Relaxed structures from a DFT study of interstitial C at the (112)[1-10] symmetric tilt grain boundary in C11b WSi2

They can include metastable forms and reference structures, such as a clean host or a free molecule. Learned potentials proposed many of the starting structures, and made any amorphous part.

A periodic cell (CSi112W56), relaxed in r2SCAN with the first 20 atoms held:
169
Lattice="9.0838 0 0 4.5419 9.0292 0 0 0 28.2656" pbc="T T T"
W 1.135 0.499 0
W 5.677 0.499 0
W 5.677 5.014 0
W 10.219 5.014 0
Si 3.406 3.992 1.119
Si 7.948 3.992 1.119
Si 7.948 8.506 1.119
Si 12.49 8.506 1.119
Si 5.677 2.716 1.341
Si 10.219 2.716 1.341
Si 5.677 7.231 1.341
Si 10.219 7.231 1.341
Si 5.677 2.716 26.925
Si 10.219 2.716 26.925
Si 5.677 7.231 26.925
Si 10.219 7.231 26.925
Si 3.406 3.992 27.147
Si 7.948 3.992 27.147
Si 7.948 8.506 27.147
Si 12.49 8.506 27.147
W 3.406 1.678 2.213
W 7.948 1.678 2.213
W 3.406 6.192 2.213
W 7.948 6.192 2.213
Si 1.135 0.541 2.758
Si 5.677 0.541 2.758
Si 5.677 5.056 2.758
Si 10.219 5.056 2.758
Si 3.406 3.944 3.555
Si 7.947 3.944 3.555
Si 7.948 8.458 3.554
Si 12.49 8.458 3.554
W 5.677 2.809 4.1
W 10.219 2.808 4.098
W 5.677 7.324 4.098
W 10.219 7.324 4.099
Si 3.406 1.689 4.754
Si 7.947 1.689 4.754
Si 3.405 6.204 4.755
Si 7.948 6.204 4.755
Si 1.135 0.547 5.417
Si 5.676 0.549 5.416
Si 5.676 5.063 5.416
Si 10.218 5.062 5.416
W 3.405 3.952 6.106
W 7.948 3.952 6.106
W 7.949 8.466 6.107
W 12.487 8.466 6.106
Si 5.676 2.833 6.711
Si 10.218 2.831 6.704
Si 5.676 7.343 6.707
Si 10.218 7.347 6.71
Si 3.407 1.693 7.403
Si 7.945 1.693 7.403
Si 3.405 6.207 7.405
Si 7.947 6.207 7.405
W 1.134 0.572 8.025
W 5.676 0.58 8.033
W 5.676 5.091 8.025
W 10.218 5.088 8.038
Si 3.41 3.979 8.704
Si 7.941 3.979 8.704
Si 7.946 8.49 8.7
Si 12.49 8.49 8.7
Si 10.217 2.817 9.309
Si 5.675 2.837 9.367
Si 5.675 7.348 9.362
Si 10.217 7.354 9.36
W 3.383 1.727 10.037
W 7.968 1.727 10.037
W 3.398 6.224 10.039
W 7.953 6.224 10.039
Si 1.133 0.59 10.572
Si 5.675 0.584 10.568
Si 5.675 5.095 10.575
Si 10.217 5.094 10.568
Si 3.413 3.981 11.365
Si 7.938 3.981 11.365
Si 7.944 8.496 11.357
Si 12.491 8.496 11.358
W 5.675 2.85 11.909
W 5.675 7.351 11.898
W 10.217 7.385 11.892
W 10.217 2.843 12.059
Si 3.45 1.766 12.756
Si 7.9 1.766 12.756
Si 3.419 6.318 12.781
Si 7.932 6.318 12.781
Si 1.133 0.488 13.016
Si 5.675 0.535 13.014
Si 5.675 5.073 13.038
Si 10.217 5.168 13.003
C 10.217 3.156 14.132
W 3.222 3.981 14.132
W 8.129 3.98 14.133
W 7.935 8.548 14.132
W 12.5 8.548 14.132
Si 1.134 0.489 15.249
Si 5.677 5.074 15.226
Si 5.676 0.535 15.251
Si 10.218 5.167 15.262
Si 3.451 1.766 15.509
Si 7.901 1.766 15.509
Si 3.419 6.318 15.484
Si 7.933 6.319 15.484
W 10.217 2.843 16.206
W 5.676 2.85 16.356
W 5.676 7.351 16.367
W 10.218 7.385 16.372
Si 3.413 3.981 16.901
Si 7.939 3.98 16.901
Si 7.944 8.496 16.908
Si 12.492 8.496 16.908
Si 1.134 0.59 17.693
Si 5.676 0.584 17.697
Si 5.676 5.095 17.691
Si 10.218 5.094 17.697
W 3.384 1.727 18.228
W 7.968 1.727 18.229
W 3.399 6.225 18.227
W 7.954 6.225 18.226
Si 5.676 2.837 18.899
Si 5.676 7.349 18.904
Si 10.218 7.354 18.905
Si 10.218 2.817 18.956
Si 3.411 3.979 19.561
Si 7.942 3.979 19.561
Si 7.946 8.491 19.565
Si 12.491 8.491 19.565
W 1.135 0.572 20.24
W 5.676 0.58 20.233
W 5.677 5.091 20.24
W 10.218 5.088 20.227
Si 3.408 1.693 20.863
Si 7.946 1.693 20.863
Si 3.406 6.207 20.861
Si 7.948 6.207 20.861
Si 5.677 2.834 21.554
Si 10.219 2.832 21.561
Si 5.677 7.344 21.558
Si 10.219 7.347 21.555
W 3.405 3.952 22.16
W 7.948 3.952 22.16
W 7.95 8.466 22.159
W 12.488 8.466 22.159
Si 1.135 0.547 22.849
Si 5.677 0.549 22.849
Si 5.677 5.063 22.849
Si 10.219 5.062 22.85
Si 3.407 1.689 23.512
Si 7.948 1.689 23.512
Si 3.406 6.204 23.511
Si 7.948 6.204 23.511
W 5.677 2.809 24.166
W 10.219 2.808 24.168
W 5.677 7.324 24.167
W 10.219 7.324 24.166
Si 3.407 3.944 24.711
Si 7.948 3.944 24.711
Si 7.948 8.458 24.712
Si 12.49 8.458 24.712
Si 1.135 0.541 25.507
Si 5.677 0.541 25.507
Si 5.677 5.056 25.507
Si 10.219 5.056 25.507
W 3.407 1.678 26.053
W 7.948 1.678 26.053
W 3.407 6.192 26.053
W 7.948 6.192 26.053

A periodic cell (CSi112W56), relaxed in r2SCAN with the first 20 atoms held:
169
Lattice="9.0838 0 0 4.5419 9.0292 0 0 0 28.2656" pbc="T T T"
W 1.135 0.499 0
W 5.677 0.499 0
W 5.677 5.014 0
W 10.219 5.014 0
Si 3.406 3.992 1.119
Si 7.948 3.992 1.119
Si 7.948 8.506 1.119
Si 12.49 8.506 1.119
Si 5.677 2.716 1.341
Si 10.219 2.716 1.341
Si 5.677 7.231 1.341
Si 10.219 7.231 1.341
Si 5.677 2.716 26.925
Si 10.219 2.716 26.925
Si 5.677 7.231 26.925
Si 10.219 7.231 26.925
Si 3.406 3.992 27.147
Si 7.948 3.992 27.147
Si 7.948 8.506 27.147
Si 12.49 8.506 27.147
W 3.398 1.673 2.207
W 7.939 1.673 2.207
W 3.399 6.187 2.207
W 7.94 6.187 2.207
Si 1.126 0.532 2.748
Si 10.21 5.048 2.748
Si 5.669 0.533 2.751
Si 5.668 5.047 2.75
Si 3.395 3.935 3.546
Si 7.935 3.935 3.547
Si 7.937 8.448 3.547
Si 12.478 8.449 3.549
W 5.664 2.796 4.089
W 10.206 2.796 4.083
W 5.664 7.311 4.088
W 10.207 7.312 4.088
Si 3.392 1.674 4.743
Si 7.932 1.674 4.744
Si 3.392 6.19 4.745
Si 7.933 6.189 4.744
Si 1.119 0.529 5.398
Si 5.66 0.531 5.407
Si 5.66 5.046 5.406
Si 10.201 5.049 5.399
W 3.388 3.932 6.087
W 7.927 3.932 6.09
W 7.929 8.446 6.091
W 12.471 8.446 6.097
Si 5.657 2.809 6.699
Si 10.196 2.806 6.677
Si 5.656 7.318 6.694
Si 10.198 7.326 6.699
Si 3.387 1.665 7.384
Si 7.923 1.669 7.389
Si 3.383 6.184 7.397
Si 7.922 6.184 7.392
W 1.113 0.541 8
W 5.657 0.547 8.021
W 5.646 5.063 8.015
W 10.195 5.067 7.997
Si 3.372 3.942 8.663
Si 7.913 3.952 8.683
Si 7.925 8.454 8.679
Si 12.465 8.459 8.692
Si 10.186 2.791 9.261
Si 5.645 7.311 9.345
Si 5.645 2.808 9.352
Si 10.195 7.323 9.36
W 3.369 1.683 10.004
W 7.907 1.686 10.008
W 3.373 6.176 10.047
W 7.918 6.209 10.014
Si 1.106 0.516 10.535
Si 10.157 5.071 10.523
Si 5.642 0.549 10.575
Si 5.663 5.072 10.576
Si 3.422 3.925 11.255
Si 7.886 3.975 11.347
Si 7.924 8.466 11.345
Si 12.462 8.46 11.355
W 10.094 2.751 11.775
W 5.662 2.816 11.911
W 5.659 7.33 11.895
W 10.198 7.305 11.915
Si 3.454 1.777 12.773
Si 7.912 1.797 12.811
Si 3.423 6.334 12.833
Si 7.901 6.331 12.803
C 2.369 3.504 12.944
Si 1.067 0.482 12.998
Si 5.696 0.484 13.025
Si 5.672 5.024 13.037
Si 10.075 5.006 13.03
W 7.928 4.036 14.145
W 7.93 8.582 14.126
W 12.484 8.553 14.143
W 3.609 4.079 14.34
Si 1.142 0.581 15.257
Si 5.689 0.562 15.273
Si 5.836 5.095 15.302
Si 10.275 5.079 15.274
Si 7.967 1.827 15.505
Si 3.457 6.356 15.537
Si 8.003 6.35 15.498
Si 3.452 1.813 15.564
W 5.705 2.869 16.381
W 10.246 2.871 16.385
W 5.72 7.402 16.374
W 10.253 7.386 16.367
Si 7.983 4.006 16.927
Si 7.98 8.519 16.928
Si 12.522 8.521 16.93
Si 3.438 4.018 16.965
Si 1.164 0.602 17.709
Si 5.708 0.601 17.715
Si 5.7 5.124 17.726
Si 10.25 5.117 17.719
W 3.435 1.736 18.256
W 7.973 1.739 18.255
W 3.435 6.259 18.279
W 7.979 6.254 18.253
Si 5.704 2.856 18.927
Si 10.242 2.853 18.921
Si 5.705 7.375 18.92
Si 10.243 7.372 18.917
Si 3.43 3.995 19.589
Si 7.973 3.995 19.579
Si 7.972 8.508 19.581
Si 12.514 8.511 19.581
W 1.159 0.592 20.26
W 5.696 0.593 20.26
W 5.702 5.106 20.263
W 10.241 5.106 20.262
Si 3.426 1.708 20.879
Si 7.969 1.709 20.874
Si 3.427 6.228 20.879
Si 7.969 6.224 20.873
Si 5.696 2.846 21.567
Si 10.238 2.847 21.566
Si 5.696 7.362 21.567
Si 10.238 7.361 21.567
W 3.424 3.965 22.18
W 7.966 3.965 22.178
W 7.965 8.48 22.177
W 12.507 8.481 22.179
Si 1.151 0.562 22.859
Si 5.693 0.562 22.859
Si 5.693 5.076 22.861
Si 10.235 5.076 22.86
Si 3.42 1.699 23.521
Si 7.962 1.7 23.521
Si 3.42 6.215 23.522
Si 7.962 6.214 23.52
W 5.689 2.817 24.18
W 10.231 2.817 24.18
W 5.689 7.332 24.18
W 10.231 7.332 24.18
Si 3.417 3.953 24.719
Si 7.959 3.953 24.718
Si 7.959 8.467 24.718
Si 12.501 8.467 24.718
Si 1.144 0.546 25.511
Si 5.686 0.546 25.512
Si 5.686 5.061 25.512
Si 10.227 5.061 25.511
W 3.414 1.682 26.063
W 7.956 1.682 26.062
W 3.414 6.197 26.063
W 7.956 6.197 26.062

A periodic cell (CSi112W56), relaxed in r2SCAN with the first 20 atoms held:
169
Lattice="9.0838 0 0 4.5419 9.0292 0 0 0 28.2656" pbc="T T T"
W 1.135 0.499 0
W 5.677 0.499 0
W 5.677 5.014 0
W 10.219 5.014 0
Si 3.406 3.992 1.119
Si 7.948 3.992 1.119
Si 7.948 8.506 1.119
Si 12.49 8.506 1.119
Si 5.677 2.716 1.341
Si 10.219 2.716 1.341
Si 5.677 7.231 1.341
Si 10.219 7.231 1.341
Si 5.677 2.716 26.925
Si 10.219 2.716 26.925
Si 5.677 7.231 26.925
Si 10.219 7.231 26.925
Si 3.406 3.992 27.147
Si 7.948 3.992 27.147
Si 7.948 8.506 27.147
Si 12.49 8.506 27.147
W 3.406 1.677 2.207
W 7.948 1.677 2.207
W 3.406 6.192 2.208
W 7.948 6.192 2.207
Si 1.135 0.54 2.756
Si 5.677 0.54 2.757
Si 5.677 5.054 2.756
Si 10.219 5.054 2.756
Si 3.406 3.943 3.551
Si 7.948 3.943 3.55
Si 7.948 8.458 3.55
Si 12.489 8.457 3.551
W 5.677 2.806 4.09
W 10.219 2.807 4.09
W 5.677 7.321 4.09
W 10.219 7.321 4.091
Si 3.406 1.686 4.749
Si 7.947 1.686 4.75
Si 7.948 6.201 4.75
Si 3.406 6.201 4.75
Si 1.135 0.547 5.41
Si 5.677 0.546 5.413
Si 5.677 5.06 5.41
Si 10.219 5.061 5.412
W 3.406 3.947 6.095
W 7.947 3.947 6.094
W 7.948 8.461 6.093
W 12.489 8.461 6.096
Si 5.676 2.825 6.705
Si 10.219 2.827 6.704
Si 5.677 7.341 6.701
Si 10.219 7.34 6.707
Si 3.405 1.688 7.398
Si 7.947 1.687 7.399
Si 3.405 6.201 7.398
Si 7.95 6.202 7.398
W 1.137 0.569 8.008
W 5.676 0.565 8.016
W 5.673 5.083 8.009
W 10.221 5.083 8.015
Si 3.403 3.97 8.699
Si 7.944 3.97 8.691
Si 7.95 8.482 8.691
Si 12.489 8.481 8.697
Si 10.21 2.825 9.346
Si 5.683 7.346 9.338
Si 5.671 2.827 9.353
Si 10.217 7.34 9.363
W 3.404 1.709 10.015
W 7.935 1.71 10.009
W 3.411 6.216 10.041
W 7.952 6.22 10.011
Si 5.67 5.086 10.549
Si 1.134 0.576 10.558
Si 5.675 0.571 10.568
Si 10.214 5.078 10.565
Si 7.947 3.965 11.331
Si 7.956 8.492 11.341
Si 3.387 3.944 11.356
Si 12.505 8.518 11.353
W 5.677 2.832 11.898
W 10.186 2.819 11.891
W 10.226 7.35 11.91
W 5.71 7.382 11.859
Si 3.39 1.747 12.75
Si 3.446 6.372 12.73
Si 7.933 1.805 12.789
Si 7.961 6.337 12.772
Si 1.113 0.517 13.007
Si 5.664 0.522 13.013
Si 10.159 5.013 13.001
Si 5.829 5.073 12.968
W 3.049 3.794 14.133
W 7.905 4.036 14.132
C 4.333 5.317 14.132
W 7.928 8.511 14.133
W 12.485 8.576 14.132
Si 1.113 0.517 15.258
Si 5.664 0.522 15.253
Si 10.159 5.014 15.264
Si 5.829 5.072 15.298
Si 3.39 1.746 15.516
Si 7.933 1.805 15.476
Si 7.961 6.337 15.492
Si 3.446 6.372 15.535
W 5.677 2.832 16.367
W 10.186 2.819 16.374
W 10.226 7.35 16.355
W 5.71 7.382 16.406
Si 3.387 3.944 16.91
Si 7.947 3.965 16.935
Si 7.956 8.491 16.924
Si 12.505 8.517 16.913
Si 1.134 0.576 17.707
Si 5.675 0.571 17.698
Si 5.67 5.086 17.716
Si 10.214 5.077 17.701
W 3.411 6.215 18.224
W 3.404 1.709 18.25
W 7.935 1.71 18.256
W 7.952 6.22 18.255
Si 5.671 2.826 18.912
Si 10.21 2.824 18.92
Si 5.683 7.346 18.927
Si 10.217 7.34 18.902
Si 3.403 3.97 19.567
Si 7.944 3.97 19.575
Si 7.95 8.482 19.574
Si 12.489 8.481 19.569
W 5.676 0.565 20.25
W 1.136 0.569 20.257
W 5.673 5.083 20.256
W 10.221 5.083 20.25
Si 3.405 1.688 20.868
Si 7.947 1.687 20.867
Si 3.405 6.201 20.867
Si 7.95 6.202 20.867
Si 5.676 2.825 21.56
Si 10.219 2.827 21.561
Si 5.677 7.341 21.564
Si 10.219 7.34 21.559
W 3.406 3.947 22.171
W 7.947 3.947 22.171
W 7.948 8.461 22.172
W 12.489 8.461 22.169
Si 1.135 0.547 22.856
Si 5.676 0.546 22.853
Si 5.677 5.06 22.855
Si 10.219 5.06 22.854
Si 3.406 1.686 23.516
Si 7.947 1.686 23.516
Si 3.406 6.201 23.515
Si 7.948 6.201 23.516
W 5.677 2.806 24.175
W 10.219 2.807 24.176
W 5.677 7.321 24.176
W 10.219 7.321 24.174
Si 3.406 3.943 24.714
Si 7.948 3.943 24.715
Si 7.948 8.458 24.715
Si 12.489 8.457 24.715
Si 1.135 0.54 25.51
Si 5.677 0.54 25.509
Si 5.677 5.054 25.509
Si 10.219 5.054 25.509
W 3.406 1.677 26.059
W 7.948 1.677 26.058
W 3.406 6.192 26.058
W 7.948 6.192 26.058

A periodic cell (CSi112W56), relaxed in r2SCAN with the first 20 atoms held:
169
Lattice="9.0838 0 0 4.5419 9.0292 0 0 0 28.2656" pbc="T T T"
W 1.135 0.499 0
W 5.677 0.499 0
W 5.677 5.014 0
W 10.219 5.014 0
Si 3.406 3.992 1.119
Si 7.948 3.992 1.119
Si 7.948 8.506 1.119
Si 12.49 8.506 1.119
Si 5.677 2.716 1.341
Si 10.219 2.716 1.341
Si 5.677 7.231 1.341
Si 10.219 7.231 1.341
Si 5.677 2.716 26.925
Si 10.219 2.716 26.925
Si 5.677 7.231 26.925
Si 10.219 7.231 26.925
Si 3.406 3.992 27.147
Si 7.948 3.992 27.147
Si 7.948 8.506 27.147
Si 12.49 8.506 27.147
W 3.399 1.673 2.207
W 7.94 1.672 2.207
W 3.398 6.187 2.207
W 7.94 6.187 2.207
Si 1.127 0.534 2.748
Si 5.669 5.047 2.748
Si 5.669 0.533 2.75
Si 10.211 5.048 2.751
Si 3.395 3.934 3.549
Si 7.937 3.933 3.547
Si 7.937 8.45 3.546
Si 12.477 8.449 3.547
W 5.665 2.796 4.088
W 10.208 2.798 4.088
W 5.665 7.311 4.083
W 10.207 7.311 4.09
Si 3.392 1.675 4.745
Si 7.934 1.674 4.744
Si 3.391 6.188 4.744
Si 7.935 6.189 4.743
Si 1.118 0.534 5.399
Si 5.661 0.531 5.406
Si 5.661 5.043 5.398
Si 10.203 5.046 5.407
W 3.388 3.932 6.097
W 7.931 3.931 6.091
W 7.931 8.447 6.087
W 12.471 8.447 6.09
Si 5.657 2.804 6.694
Si 10.199 2.811 6.699
Si 5.656 7.32 6.677
Si 10.2 7.323 6.699
Si 3.384 1.669 7.396
Si 7.923 1.669 7.392
Si 3.383 6.183 7.389
Si 7.93 6.18 7.384
W 5.648 0.548 8.015
W 1.113 0.552 7.997
W 5.657 5.055 8
W 10.2 5.061 8.021
Si 3.382 3.944 8.692
Si 7.926 3.939 8.679
Si 7.915 8.456 8.663
Si 12.456 8.466 8.683
Si 5.646 2.797 9.345
Si 5.645 7.305 9.261
Si 10.196 2.808 9.361
Si 10.188 7.322 9.352
W 3.374 1.661 10.047
W 7.919 1.694 10.014
W 3.367 6.2 10.008
W 7.912 6.197 10.004
Si 1.075 0.557 10.523
Si 5.649 5.03 10.535
Si 5.665 0.557 10.576
Si 10.185 5.064 10.575
Si 7.925 3.951 11.345
Si 7.966 8.439 11.254
Si 12.429 8.489 11.348
Si 3.379 3.945 11.355
W 5.553 7.265 11.774
W 5.66 2.815 11.895
W 10.199 2.79 11.916
W 10.205 7.33 11.91
Si 3.424 1.82 12.834
Si 7.902 1.817 12.804
Si 3.372 6.312 12.812
Si 7.996 6.292 12.772
C 6.913 8.019 12.942
Si 0.994 0.49 13.031
Si 5.673 0.509 13.037
Si 5.61 4.997 12.998
Si 10.239 4.998 13.025
W 3.401 4.038 14.143
W 7.93 4.068 14.126
W 12.47 8.552 14.146
W 8.15 8.595 14.34
Si 1.19 0.565 15.275
Si 5.835 0.581 15.302
Si 5.683 5.097 15.257
Si 10.23 5.078 15.273
Si 3.456 1.842 15.538
Si 8.003 1.836 15.498
Si 3.424 6.342 15.505
Si 7.993 6.329 15.564
W 5.719 2.888 16.374
W 10.252 2.872 16.367
W 5.703 7.386 16.386
W 10.246 7.385 16.381
Si 3.438 4.007 16.93
Si 7.979 4.005 16.928
Si 12.524 8.521 16.928
Si 7.978 8.533 16.965
Si 1.165 0.603 17.72
Si 5.699 0.61 17.726
Si 5.704 5.117 17.709
Si 10.249 5.116 17.716
W 3.434 1.745 18.28
W 7.978 1.74 18.254
W 3.43 6.254 18.255
W 7.976 6.252 18.256
Si 5.704 2.861 18.92
Si 10.242 2.858 18.918
Si 5.699 7.369 18.922
Si 10.244 7.371 18.927
Si 3.429 3.997 19.582
Si 7.971 3.994 19.581
Si 7.971 8.51 19.59
Si 12.513 8.511 19.579
W 1.156 0.592 20.262
W 5.7 0.592 20.263
W 5.699 5.108 20.26
W 10.237 5.108 20.26
Si 3.426 1.714 20.879
Si 7.968 1.71 20.874
Si 3.426 6.224 20.874
Si 7.967 6.223 20.879
Si 5.695 2.848 21.567
Si 10.236 2.847 21.567
Si 5.695 7.362 21.566
Si 10.237 7.361 21.568
W 3.423 3.966 22.179
W 7.964 3.966 22.177
W 7.965 8.48 22.18
W 12.507 8.48 22.178
Si 1.15 0.562 22.86
Si 5.692 0.562 22.861
Si 5.692 5.077 22.859
Si 10.234 5.077 22.859
Si 3.419 1.7 23.522
Si 7.961 1.7 23.52
Si 3.419 6.215 23.521
Si 7.961 6.214 23.521
W 5.689 2.818 24.18
W 10.23 2.818 24.18
W 5.689 7.332 24.18
W 10.23 7.332 24.18
Si 3.417 3.953 24.718
Si 7.959 3.953 24.718
Si 7.959 8.467 24.719
Si 12.501 8.468 24.718
Si 1.143 0.547 25.511
Si 5.685 0.547 25.512
Si 5.685 5.061 25.511
Si 10.227 5.061 25.512
W 3.414 1.682 26.063
W 7.956 1.682 26.063
W 3.414 6.197 26.062
W 7.956 6.197 26.063

A periodic cell (CSi112W56), relaxed in r2SCAN with the first 20 atoms held:
169
Lattice="9.0838 0 0 4.5419 9.0292 0 0 0 28.2656" pbc="T T T"
W 1.135 0.499 0
W 5.677 0.499 0
W 5.677 5.014 0
W 10.219 5.014 0
Si 3.406 3.992 1.119
Si 7.948 3.992 1.119
Si 7.948 8.506 1.119
Si 12.49 8.506 1.119
Si 5.677 2.716 1.341
Si 10.219 2.716 1.341
Si 5.677 7.231 1.341
Si 10.219 7.231 1.341
Si 5.677 2.716 26.925
Si 10.219 2.716 26.925
Si 5.677 7.231 26.925
Si 10.219 7.231 26.925
Si 3.406 3.992 27.147
Si 7.948 3.992 27.147
Si 7.948 8.506 27.147
Si 12.49 8.506 27.147
W 3.406 1.673 2.199
W 7.948 1.673 2.205
W 3.406 6.187 2.203
W 7.948 6.186 2.203
Si 1.134 0.531 2.748
Si 5.677 0.531 2.748
Si 5.677 5.048 2.749
Si 10.218 5.048 2.749
Si 3.405 3.938 3.542
Si 7.947 3.934 3.546
Si 7.947 8.445 3.541
Si 12.489 8.448 3.547
W 5.676 2.796 4.082
W 10.218 2.796 4.082
W 5.676 7.311 4.083
W 10.219 7.311 4.083
Si 3.405 1.673 4.726
Si 7.947 1.673 4.745
Si 3.405 6.191 4.742
Si 7.947 6.186 4.739
Si 1.134 0.53 5.4
Si 5.676 0.53 5.4
Si 5.676 5.046 5.402
Si 10.218 5.046 5.402
W 3.405 3.936 6.074
W 7.947 3.928 6.088
W 7.947 8.437 6.074
W 12.489 8.445 6.093
Si 5.679 2.809 6.691
Si 10.215 2.809 6.691
Si 5.676 7.319 6.698
Si 10.218 7.319 6.698
Si 3.405 1.67 7.308
Si 7.947 1.668 7.388
Si 3.405 6.179 7.397
Si 7.947 6.172 7.386
W 1.122 0.543 8.005
W 5.688 0.543 8.005
W 5.683 5.066 8.007
W 10.21 5.066 8.007
Si 3.405 3.933 8.679
Si 7.947 3.943 8.69
Si 7.947 8.401 8.655
Si 12.489 8.463 8.688
Si 5.673 2.806 9.314
Si 10.22 2.806 9.313
Si 5.674 7.316 9.361
Si 10.219 7.316 9.361
W 3.405 1.59 9.829
W 7.946 1.697 10.035
W 3.405 6.191 10.027
W 7.946 6.191 10.02
Si 1.128 0.522 10.564
Si 5.681 0.522 10.564
Si 5.675 5.053 10.557
Si 10.217 5.053 10.556
Si 7.947 8.453 11.316
Si 7.947 3.96 11.357
Si 12.489 8.471 11.365
C 3.402 2.511 11.594
Si 3.402 4.323 11.643
W 5.641 2.799 11.894
W 10.25 2.798 11.892
W 5.667 7.329 11.925
W 10.227 7.33 11.925
Si 7.947 1.809 12.789
Si 7.948 6.317 12.804
Si 1.148 0.504 13.012
Si 5.662 0.504 13.013
Si 5.711 5.033 13.024
Si 10.184 5.032 13.024
Si 3.406 6.389 12.965
Si 3.408 1.833 13.259
W 7.948 4.036 14.139
W 7.947 8.54 14.171
W 12.489 8.601 14.164
W 3.41 4.11 14.341
Si 1.127 0.568 15.273
Si 5.686 0.568 15.273
Si 5.679 5.078 15.281
Si 10.221 5.078 15.28
Si 7.948 1.84 15.514
Si 7.949 6.325 15.515
Si 3.407 6.379 15.549
Si 3.407 1.831 15.665
W 5.675 2.872 16.399
W 10.222 2.872 16.399
W 5.68 7.394 16.377
W 10.217 7.394 16.377
Si 7.948 4.005 16.93
Si 7.948 8.511 16.936
Si 12.49 8.526 16.939
Si 3.406 4.026 16.983
Si 1.13 0.6 17.723
Si 5.683 0.6 17.724
Si 5.679 5.122 17.724
Si 10.217 5.121 17.724
W 3.406 1.736 18.279
W 7.948 1.739 18.265
W 3.406 6.259 18.283
W 7.948 6.253 18.255
Si 5.681 2.857 18.934
Si 10.216 2.857 18.933
Si 5.678 7.372 18.925
Si 10.219 7.372 18.925
Si 3.406 3.996 19.601
Si 7.948 3.995 19.585
Si 7.948 8.506 19.588
Si 12.49 8.511 19.588
W 1.137 0.592 20.267
W 5.676 0.592 20.267
W 5.679 5.107 20.267
W 10.217 5.107 20.267
Si 3.406 1.708 20.891
Si 7.948 1.71 20.881
Si 3.407 6.228 20.884
Si 7.948 6.224 20.88
Si 5.678 2.847 21.573
Si 10.219 2.847 21.573
Si 5.678 7.361 21.572
Si 10.219 7.361 21.572
W 3.406 3.966 22.186
W 7.948 3.965 22.182
W 7.948 8.479 22.183
W 12.49 8.48 22.184
Si 1.135 0.561 22.865
Si 5.678 0.561 22.865
Si 5.678 5.076 22.866
Si 10.219 5.076 22.866
Si 3.406 1.699 23.527
Si 7.948 1.7 23.524
Si 3.407 6.215 23.526
Si 7.948 6.214 23.524
W 5.678 2.817 24.183
W 10.219 2.817 24.183
W 5.678 7.332 24.183
W 10.219 7.332 24.183
Si 3.406 3.953 24.723
Si 7.948 3.953 24.721
Si 7.948 8.467 24.721
Si 12.49 8.468 24.721
Si 1.136 0.546 25.515
Si 5.677 0.546 25.515
Si 5.678 5.061 25.515
Si 10.219 5.061 25.515
W 3.406 1.682 26.065
W 7.948 1.682 26.064
W 3.407 6.197 26.065
W 7.948 6.196 26.064
